Relaxed structures from a DFT study of the aqueous oxidation of the Ga-As bond of Ga(OH)2(H2O)-AsH2 (a cluster model of GaAs) by H2O2; 3 further explicit waters, multistep oxidation

They can include metastable forms and fragments. Learned potentials proposed many of the starting structures.

The reactants' complex (1 As, 1 Ga, 14 H and 8 O atoms, singlet), relaxed in B3LYP-D4 in a continuum of water:
24
pbc="F F F"
O 1.393 0.545 -0.069
Ga 0.337 -0.85 0.891
O 0.081 -0.08 2.575
O -1.278 -0.474 -0.023
As 1.483 -2.972 0.642
O -1.565 2.117 -0.495
O -0.294 2.631 -0.046
O -0.856 -1.119 -2.618
O -0.503 2.512 2.581
O 1.745 -0.359 -2.503
H 1.591 0.258 -1.017
H 0.752 -0.359 3.215
H -2.052 -0.894 0.382
H 0.849 1.381 -0.133
H 0.372 -3.727 1.369
H 0.854 -3.215 -0.728
H -1.489 1.129 -0.318
H -0.413 2.69 0.953
H -1.078 -0.933 -1.666
H -0.947 -2.079 -2.714
H -0.295 1.534 2.646
H -1.412 2.604 2.907
H 0.809 -0.657 -2.657
H 1.916 0.32 -3.174

The products' complex (1 As, 1 Ga, 14 H and 8 O atoms, singlet), relaxed in B3LYP-D4 in a continuum of water:
24
pbc="F F F"
O -0.757 1.536 -0.547
Ga 0.854 1.097 0.46
O 0.685 1.939 2.086
O -0.708 0.433 -2.915
As 2.176 -1.743 1.361
O 0.855 -0.761 0.535
O 2.268 1.684 -0.552
O -2.866 0.641 0.707
O 0.308 -1.836 -1.871
O -1.549 -1.599 1.432
H -0.755 1.158 -1.486
H 0.003 1.519 2.632
H -0.294 -0.432 -2.647
H -0.062 0.86 -3.499
H 2.211 -0.953 2.675
H 3.374 -0.963 0.809
H 2.369 2.646 -0.505
H -2.48 -0.224 1.013
H -3.6 0.405 0.119
H 0.542 -1.466 -0.976
H 1.149 -2.136 -2.248
H -0.643 -1.32 1.127
H -1.47 -1.71 2.391
H -1.612 1.225 -0.101

An intermediate (1 As, 1 Ga, 14 H and 8 O atoms, singlet), relaxed in B3LYP-D4 in a continuum of water:
24
pbc="F F F"
O 0.036 -0.928 1.007
Ga -1.066 -0.627 -0.634
O -0.202 -1.736 -1.855
O -0.885 0.698 2.86
As -3.398 -0.819 -0.011
O 0.81 1.253 -1.658
O -0.518 1.155 -1.07
O 2.437 -2.105 -1.58
O -0.701 2.743 1.091
O 2.408 -0.083 0.172
H -0.315 -0.366 1.768
H -0.69 -2.562 -1.99
H -0.859 1.51 2.287
H -1.825 0.537 3.034
H -3.875 -0.362 -1.387
H -3.413 0.601 0.549
H 1.415 0.948 -0.94
H 2.849 -1.913 -2.436
H 0.132 3.23 1.187
H 1.455 -2.002 -1.732
H -0.593 2.196 0.264
H 0.976 -0.629 0.844
H 3.209 0.091 0.688
H 2.612 -0.829 -0.455

An intermediate (1 As, 1 Ga, 14 H and 8 O atoms, singlet), relaxed in B3LYP-D4 in a continuum of water:
24
pbc="F F F"
O 0.441 0.294 1.634
Ga -0.212 1.25 0.178
O -1.815 2.056 0.623
O 1.129 2.332 -0.501
As -0.656 -0.592 -1.481
O -3.399 -0.171 1.268
O 0.04 -2.154 -0.951
O 3.057 0.635 -1.402
O 2.236 -1.354 0.361
O -1.194 -1.904 1.77
H 0.643 0.851 2.4
H -2.171 2.59 -0.103
H 0.798 2.95 -1.171
H 2.835 0.386 -2.312
H -0.119 -0.42 -2.877
H -2.075 -1.014 -1.718
H -2.91 0.65 1.031
H -0.937 -2.286 0.912
H 2.613 -0.708 -0.283
H 2.365 1.3 -1.144
H 0.905 -1.953 -0.483
H 1.701 -0.785 0.965
H -0.588 -1.127 1.851
H -2.687 -0.827 1.432

An intermediate (1 As, 1 Ga, 14 H and 8 O atoms, singlet), relaxed in B3LYP-D4 in a continuum of water:
24
pbc="F F F"
O -1.479 -0.856 2.205
Ga -0.585 -1.557 0.746
O -0.462 -3.388 0.833
O 1.204 -0.82 0.989
As -1.23 -0.613 -1.446
O 0.139 -0.161 -2.397
O 2.292 -1.243 -1.347
O -1.592 1.822 1.922
O 1.081 2.185 -1.613
O 1.022 1.753 1.082
H -2.346 -1.272 2.328
H -0.256 -3.776 -0.031
H 1.742 -0.997 0.148
H 1.166 0.203 1.069
H -2.104 0.611 -1.315
H -2.082 -1.528 -2.29
H 1.499 -0.832 -1.82
H 3.047 -0.672 -1.554
H -1.625 0.841 2.082
H -1.717 2.228 2.792
H 0.489 2.878 -1.939
H 0.69 1.32 -1.946
H 1.02 1.987 0.118
H 0.09 1.886 1.387
